Relaxed surfaces of AlNi3 (Pm-3m)

Miller indices refer to the conventional cell with roughly a = 3.5 Å. A slab's termination, or an adsorbate's site, needn't be the most stable one. Unless it was free, the lattice is the bulk crystal's, which may come from another functional.

A (111) slab (5 Al and 15 Ni atoms, net moment 3.5 μB), relaxed in RPBE:
20
Lattice="5.0884 0 0 2.5442 4.4067 0 0 0 22.2894" pbc="T T F"
Al 0 0 6.977
Ni 2.544 0.002 7.044
Ni 1.274 2.202 7.044
Ni 3.815 2.202 7.044
Ni 1.267 0.732 9.073
Ni 3.821 0.732 9.073
Ni 2.544 2.944 9.073
Al 5.088 2.938 9.078
Al 2.544 1.469 11.145
Ni 5.088 1.469 11.145
Ni 3.816 3.672 11.145
Ni 6.361 3.672 11.145
Al 0 0 13.211
Ni 3.821 2.206 13.216
Ni 6.355 2.206 13.216
Ni 5.088 4.401 13.216
Ni 1.274 0.735 15.245
Ni 3.815 0.735 15.245
Ni 2.544 2.936 15.245
Al 5.088 2.938 15.312

A (111) slab with C added as an adsorbate (15 Al, 1 C and 45 Ni atoms, net moment 9 μB), relaxed in RPBE with the first 36 atoms held:
61
Lattice="7.6326 4.4067 0 0 8.8134 0 0 0 22.2894" pbc="T T F"
Al 0 0 5.727
Al 2.544 4.407 5.727
Al 5.088 8.813 5.727
Ni 1.274 2.202 5.794
Ni 3.815 2.202 5.794
Ni 0 4.408 5.794
Ni 5.088 4.408 5.794
Ni 1.271 6.609 5.794
Ni 3.818 6.609 5.794
Ni 6.359 6.609 5.794
Ni 2.544 8.815 5.794
Ni 6.362 11.016 5.794
Ni 1.267 0.732 7.823
Al 0 2.938 7.828
Ni 2.544 2.944 7.823
Al 5.088 2.938 7.828
Ni 1.277 5.138 7.823
Ni 3.811 5.138 7.823
Ni 6.366 5.138 7.823
Al 2.544 7.345 7.828
Ni 0 7.35 7.823
Ni 5.088 7.35 7.823
Ni 3.821 9.545 7.823
Ni 6.355 9.545 7.823
Ni 0 1.469 9.895
Al 2.544 1.469 9.895
Ni 1.272 3.672 9.895
Ni 3.816 3.672 9.895
Ni 6.361 3.672 9.895
Al 0 5.876 9.895
Ni 2.544 5.876 9.895
Al 5.088 5.876 9.895
Ni 1.272 8.079 9.895
Ni 3.816 8.079 9.895
Ni 6.361 8.079 9.895
Ni 5.088 10.282 9.895
Al 0 0 11.958
Ni 1.262 2.196 11.976
Ni 3.812 2.201 11.957
Ni 0 4.411 11.957
Al 2.544 4.407 11.958
Ni 5.1 4.402 11.976
Ni 1.27 6.623 11.976
Ni 3.82 6.608 11.957
Ni 6.371 6.602 11.976
Ni 2.532 8.809 11.976
Al 5.088 8.813 11.958
Ni 6.362 11.03 11.976
Ni 2.552 2.944 14
Al 5.048 2.914 14.034
Al 0 2.985 14.034
Ni 1.274 5.131 14
Ni 3.807 5.145 14
Al 2.585 7.321 14.034
Ni 5.08 7.351 14
Ni 6.359 9.538 14
Ni 3.826 9.552 14
Ni 1.306 0.754 14.092
Ni 6.327 5.161 14.092
Ni 0 7.306 14.092
C 0 0 15.024

A (111) slab with C added as an adsorbate (15 Al, 1 C and 45 Ni atoms, net moment 9.2 μB), relaxed in RPBE with the first 36 atoms held:
61
Lattice="7.6326 4.4067 0 0 8.8134 0 0 0 22.2894" pbc="T T F"
Al 0 0 5.727
Al 2.544 4.407 5.727
Al 5.088 8.813 5.727
Ni 1.274 2.202 5.794
Ni 3.815 2.202 5.794
Ni 0 4.408 5.794
Ni 5.088 4.408 5.794
Ni 1.271 6.609 5.794
Ni 3.818 6.609 5.794
Ni 6.359 6.609 5.794
Ni 2.544 8.815 5.794
Ni 6.362 11.016 5.794
Ni 1.267 0.732 7.823
Al 0 2.938 7.828
Ni 2.544 2.944 7.823
Al 5.088 2.938 7.828
Ni 1.277 5.138 7.823
Ni 3.811 5.138 7.823
Ni 6.366 5.138 7.823
Al 2.544 7.345 7.828
Ni 0 7.35 7.823
Ni 5.088 7.35 7.823
Ni 3.821 9.545 7.823
Ni 6.355 9.545 7.823
Ni 0 1.469 9.895
Al 2.544 1.469 9.895
Ni 1.272 3.672 9.895
Ni 3.816 3.672 9.895
Ni 6.361 3.672 9.895
Al 0 5.876 9.895
Ni 2.544 5.876 9.895
Al 5.088 5.876 9.895
Ni 1.272 8.079 9.895
Ni 3.816 8.079 9.895
Ni 6.361 8.079 9.895
Ni 5.088 10.282 9.895
Ni 1.269 2.205 11.955
Ni 3.82 2.205 11.955
Ni 0 4.415 11.982
Al 2.541 4.409 11.964
Ni 5.089 4.403 11.955
Ni 1.265 6.606 11.982
Ni 3.813 6.612 11.955
Ni 6.364 6.612 11.955
Al 0 8.809 11.964
Ni 2.544 8.81 11.955
Al 5.092 8.815 11.964
Ni 6.367 11.013 11.982
Al 0 2.897 14.03
Ni 2.535 2.942 13.99
Al 5.053 2.958 14.03
Ni 3.808 5.147 13.99
Ni 6.36 5.131 13.99
Ni 5.097 7.349 13.99
Al 2.579 7.365 14.03
Ni 1.273 9.538 13.99
Ni 3.824 9.554 13.99
Ni 1.268 5.143 14.146
Ni 0 7.34 14.146
Ni 6.365 9.55 14.146
C 0 5.876 15.172

A (111) slab with C added as an adsorbate (15 Al, 1 C and 45 Ni atoms, net moment 8.2 μB), relaxed in RPBE with the first 36 atoms held:
61
Lattice="7.6326 4.4067 0 0 8.8134 0 0 0 22.2894" pbc="T T F"
Al 0 0 5.727
Al 2.544 4.407 5.727
Al 5.088 8.813 5.727
Ni 1.274 2.202 5.794
Ni 3.815 2.202 5.794
Ni 0 4.408 5.794
Ni 5.088 4.408 5.794
Ni 1.271 6.609 5.794
Ni 3.818 6.609 5.794
Ni 6.359 6.609 5.794
Ni 2.544 8.815 5.794
Ni 6.362 11.016 5.794
Ni 1.267 0.732 7.823
Al 0 2.938 7.828
Ni 2.544 2.944 7.823
Al 5.088 2.938 7.828
Ni 1.277 5.138 7.823
Ni 3.811 5.138 7.823
Ni 6.366 5.138 7.823
Al 2.544 7.345 7.828
Ni 0 7.35 7.823
Ni 5.088 7.35 7.823
Ni 3.821 9.545 7.823
Ni 6.355 9.545 7.823
Ni 0 1.469 9.895
Al 2.544 1.469 9.895
Ni 1.272 3.672 9.895
Ni 3.816 3.672 9.895
Ni 6.361 3.672 9.895
Al 0 5.876 9.895
Ni 2.544 5.876 9.895
Al 5.088 5.876 9.895
Ni 1.272 8.079 9.895
Ni 3.816 8.079 9.895
Ni 6.361 8.079 9.895
Ni 5.088 10.282 9.895
Al 0 0.042 11.967
Ni 1.271 2.215 11.975
Ni 0 4.375 11.966
Al 2.579 4.388 11.968
Ni 5.097 4.402 11.975
Ni 1.301 6.627 11.966
Ni 3.807 6.606 11.975
Ni 6.361 6.622 11.975
Ni 2.536 8.808 11.975
Al 5.053 8.794 11.968
Ni 3.825 11.013 11.975
Ni 6.331 11.034 11.966
C 0 5.876 13.138
Ni 1.285 0.748 14.012
Ni 2.548 2.922 14.012
Ni 3.834 5.147 14.012
Ni 6.347 5.155 14.012
Ni 5.084 7.328 14.012
Ni 3.799 9.554 14.012
Al 0 2.892 14.122
Al 5.048 2.962 14.121
Ni 1.36 5.091 14.099
Ni 0 7.448 14.097
Al 2.585 7.368 14.121
Ni 6.272 9.498 14.099

A (111) slab with O added as an adsorbate (15 Al, 45 Ni and 1 O atoms, net moment 11.5 μB), relaxed in RPBE with the first 36 atoms held:
61
Lattice="7.6326 4.4067 0 0 8.8134 0 0 0 22.2894" pbc="T T F"
Al 0 0 5.727
Al 2.544 4.407 5.727
Al 5.088 8.813 5.727
Ni 1.274 2.202 5.794
Ni 3.815 2.202 5.794
Ni 0 4.408 5.794
Ni 5.088 4.408 5.794
Ni 1.271 6.609 5.794
Ni 3.818 6.609 5.794
Ni 6.359 6.609 5.794
Ni 2.544 8.815 5.794
Ni 6.362 11.016 5.794
Ni 1.267 0.732 7.823
Al 0 2.938 7.828
Ni 2.544 2.944 7.823
Al 5.088 2.938 7.828
Ni 1.277 5.138 7.823
Ni 3.811 5.138 7.823
Ni 6.366 5.138 7.823
Al 2.544 7.345 7.828
Ni 0 7.35 7.823
Ni 5.088 7.35 7.823
Ni 3.821 9.545 7.823
Ni 6.355 9.545 7.823
Ni 0 1.469 9.895
Al 2.544 1.469 9.895
Ni 1.272 3.672 9.895
Ni 3.816 3.672 9.895
Ni 6.361 3.672 9.895
Al 0 5.876 9.895
Ni 2.544 5.876 9.895
Al 5.088 5.876 9.895
Ni 1.272 8.079 9.895
Ni 3.816 8.079 9.895
Ni 6.361 8.079 9.895
Ni 5.088 10.282 9.895
Ni 3.823 2.208 11.948
Al 2.547 4.411 11.945
Ni 3.81 6.615 11.948
Al 5.086 8.818 11.945
Al 0 0.012 11.986
Ni 1.261 2.206 11.995
Ni 0 4.393 11.974
Ni 5.104 4.407 11.981
Ni 1.276 6.619 11.953
Ni 6.371 6.612 11.995
Ni 2.529 8.814 11.981
Ni 6.357 11.026 11.953
Ni 2.593 2.963 13.965
Ni 1.284 5.146 13.982
Ni 3.813 5.161 13.982
Ni 0 7.302 13.986
Al 2.54 7.345 14.049
Ni 5.039 7.37 13.965
Ni 3.819 9.567 13.982
Ni 6.348 9.553 13.982
Al 5.092 11.752 14.049
Ni 6.319 5.121 14.081
Ni 1.313 9.528 14.081
Al 0 3.022 14.163
O 0 1.52 15.189

A (111) slab with O added as an adsorbate (15 Al, 45 Ni and 1 O atoms, net moment 10.8 μB), relaxed in RPBE with the first 36 atoms held:
61
Lattice="7.6326 4.4067 0 0 8.8134 0 0 0 22.2894" pbc="T T F"
Al 0 0 5.727
Al 2.544 4.407 5.727
Al 5.088 8.813 5.727
Ni 1.274 2.202 5.794
Ni 3.815 2.202 5.794
Ni 0 4.408 5.794
Ni 5.088 4.408 5.794
Ni 1.271 6.609 5.794
Ni 3.818 6.609 5.794
Ni 6.359 6.609 5.794
Ni 2.544 8.815 5.794
Ni 6.362 11.016 5.794
Ni 1.267 0.732 7.823
Al 0 2.938 7.828
Ni 2.544 2.944 7.823
Al 5.088 2.938 7.828
Ni 1.277 5.138 7.823
Ni 3.811 5.138 7.823
Ni 6.366 5.138 7.823
Al 2.544 7.345 7.828
Ni 0 7.35 7.823
Ni 5.088 7.35 7.823
Ni 3.821 9.545 7.823
Ni 6.355 9.545 7.823
Ni 0 1.469 9.895
Al 2.544 1.469 9.895
Ni 1.272 3.672 9.895
Ni 3.816 3.672 9.895
Ni 6.361 3.672 9.895
Al 0 5.876 9.895
Ni 2.544 5.876 9.895
Al 5.088 5.876 9.895
Ni 1.272 8.079 9.895
Ni 3.816 8.079 9.895
Ni 6.361 8.079 9.895
Ni 5.088 10.282 9.895
Al 2.542 4.408 11.949
Ni 1.261 2.204 11.951
Ni 5.093 4.394 11.978
Ni 1.272 6.633 11.98
Ni 3.81 6.619 11.951
Ni 6.363 6.611 11.95
Ni 2.545 8.811 11.95
Al 5.095 8.828 11.967
Ni 7.613 8.802 11.98
Ni 3.83 11.02 11.978
Ni 6.36 11.017 11.969
Al 7.623 13.207 11.967
Ni 2.529 2.934 13.981
Ni 1.307 5.121 13.985
Ni 3.812 5.156 13.981
Ni 6.374 5.19 13.975
Ni 5.091 7.349 13.975
Ni 1.27 9.543 13.975
Ni 3.781 9.512 13.975
Al 0.013 2.932 14.062
Al 4.988 2.996 14.132
Al 2.556 7.336 14.062
Ni 0.042 7.351 14.093
Ni 6.376 9.508 14.093
O 6.281 11.062 15.166
